Relaxed surfaces of CdIn2S4 (Fd-3m)

Miller indices refer to the conventional cell with roughly a = 10.8 Å. A slab's termination, or an adsorbate's site, needn't be the most stable one. Unless it was free, the lattice is the bulk crystal's, which may come from another functional.

A (311) slab (8 Cd, 16 In and 32 S atoms), relaxed in r2SCAN+rVV10 with the first 23 atoms held:
56
Lattice="7.6884 0 0 -3.8442 12.7498 0 0 0 26.7657" pbc="T T F"
S 0.144 1.202 11.196
S 3.701 1.202 11.196
S -1.922 7.707 11.257
S 1.922 7.621 11.441
Cd 5.766 5.216 11.698
In 1.922 2.898 12.108
In 0 9.273 12.108
In 3.844 9.273 12.108
Cd 5.766 0.58 12.517
S -1.922 10.925 12.774
S 0.144 4.593 13.019
S 3.701 4.593 13.019
S 1.922 10.838 12.958
In 1.922 6.375 13.747
S 1.922 1.912 14.536
S 0.144 8.157 14.475
S 3.701 8.157 14.475
S 5.766 1.825 14.719
Cd -1.922 12.17 14.976
In 0 3.477 15.386
In 3.844 3.477 15.386
In 1.922 9.852 15.386
Cd -1.922 7.534 15.796
In 5.774 5.312 6.801
S -0.096 7.19 7.64
S 3.951 7.188 7.641
S 5.766 1.003 7.8
S 1.92 0.865 8.083
In -1.917 8.315 8.81
In -0.034 2.335 8.94
In 3.877 2.334 8.94
Cd 1.927 6.593 9.011
Cd 1.923 11.59 8.978
S 5.766 4.055 9.43
S 1.924 4.003 9.655
S -0.157 10.39 9.701
S 4 10.39 9.701
In -1.923 12.179 10.259
S 1.916 5.109 16.097
S 5.779 5.02 16.338
S 0.145 11.607 16.264
S 3.727 11.566 16.268
In 5.812 0.502 17.137
S 3.81 2.21 17.761
S -0.161 2.316 17.802
S 1.92 8.798 17.835
S -1.912 8.682 18.115
Cd 1.335 6.393 18.161
In -0.057 10.423 18.508
In 3.935 10.403 18.528
Cd 1.742 0.968 18.612
In 6.269 4.371 18.756
S 4.062 3.46 19.395
S 1.948 11.884 19.357
S -1.908 11.66 19.835
S 0.065 5.647 20.065

A (100) slab (8 Cd, 16 In and 32 S atoms), relaxed in r2SCAN+rVV10 with the first 26 atoms held:
56
Lattice="7.6884 0 0 0 15.3769 0 0 0 25.2531" pbc="T T F"
S 3.844 0.144 11.166
S 3.844 3.701 11.166
S 3.844 7.832 11.166
S 3.844 11.389 11.166
In 1.922 1.922 11.267
In 5.766 1.922 11.267
In 1.922 9.611 11.267
In 5.766 9.611 11.267
S 0 0.144 11.369
S 0 3.701 11.369
S 0 7.832 11.369
S 0 11.389 11.369
Cd 3.844 5.766 12.627
Cd 3.844 13.455 12.627
S 1.779 1.922 13.884
S 5.91 1.922 13.884
S 1.779 9.611 13.884
S 5.91 9.611 13.884
In 0 0 13.986
In 0 3.844 13.986
In 0 7.688 13.986
In 0 11.533 13.986
S 1.779 5.766 14.087
S 5.91 5.766 14.087
S 1.779 13.455 14.087
S 5.91 13.455 14.087
Cd 0 1.922 8.214
S 2.068 5.849 8.189
S 5.62 5.849 8.189
S 2.068 13.372 8.189
S 5.62 13.372 8.189
S 2.3 1.922 8.537
S 5.389 1.922 8.537
In 3.844 7.782 8.648
S 2.04 9.611 8.602
S 5.648 9.611 8.602
In 3.844 11.439 8.648
In 3.844 4.232 8.73
In 3.844 14.989 8.73
Cd 0 5.886 9.717
Cd 0 13.335 9.717
Cd 3.844 9.611 15.452
Cd 3.844 1.922 15.576
In 2.067 5.954 16.573
In 5.621 5.954 16.573
S 0 7.5 16.65
S 0 11.721 16.65
In 2.067 13.267 16.573
In 5.621 13.267 16.573
S 0 4.198 16.747
S 0 15.023 16.747
S 3.844 4.112 16.982
S 3.844 15.109 16.982
Cd 0 1.922 17.113
S 3.844 7.642 17.105
S 3.844 11.58 17.105

A (210) slab (10 Cd, 20 In and 40 S atoms), relaxed in r2SCAN+rVV10 with the first 23 atoms held:
70
Lattice="10.8731 0 0 -5.4366 12.1565 0 0 0 26.7181" pbc="T T F"
Cd 6.796 3.039 11.49
S -0.102 7.249 11.962
S 8.256 1.079 12.143
In 0 1.216 12.098
S 2.617 1.352 12.053
In -2.718 7.294 12.098
S 5.538 7.339 12.234
Cd -1.359 11.549 12.706
S 0.102 3.602 13.177
In 2.718 3.647 13.314
In 5.437 9.725 13.314
S 2.82 9.861 13.268
S 5.335 3.692 13.45
S -2.82 9.589 13.359
Cd 1.359 7.902 13.921
S 5.335 12.111 14.393
In 8.155 0 14.529
In 5.437 6.078 14.529
S 8.053 6.214 14.484
S 2.82 5.942 14.575
S 5.538 0.045 14.665
Cd -1.359 4.255 15.137
S 5.538 8.464 15.609
In 5.301 4.129 6.804
S 8.06 4.025 6.912
S 5.703 6.478 8.112
S 3.067 0.404 8.229
Cd 8.844 2.237 8.331
S 2.418 12.119 8.399
In 8.088 5.921 8.542
S -0.184 6.11 8.495
In 5.495 0.403 8.943
S 5.315 2.801 9.476
S 2.579 8.724 9.455
Cd -3.4 10.748 9.604
S 0.117 2.457 9.741
In 0.139 8.298 9.719
S -2.457 8.471 9.662
In 2.774 2.446 9.775
Cd 4.188 6.805 10.065
In 0.03 4.875 10.77
S 0.072 10.855 10.762
In 2.722 10.903 10.761
S 2.634 4.78 10.855
S 8.28 4.977 10.919
S 5.385 11.011 10.977
S 8.029 2.314 15.738
In -2.713 8.458 15.684
In 5.305 2.385 15.822
S 2.672 2.62 15.815
S -0.103 8.659 15.802
Cd 1.161 0.64 16.533
S -2.605 10.854 16.694
S 5.267 4.797 16.861
In 2.531 5.051 16.891
S 2.608 11.101 17.015
In -0.016 11.013 17.061
S 0.039 4.93 17.249
Cd 4.013 9.026 17.587
In 0.037 7.375 17.963
S 5.422 1.168 18.095
In 7.982 1.284 18.1
S -2.698 7.247 18.078
Cd 7.371 4.763 18.265
S 2.565 7.104 18.413
S 0.085 0.27 18.811
In -2.837 9.657 18.863
S -0.378 9.6 19.31
S 5.648 10.399 19.297
S 8.551 3.1 19.554
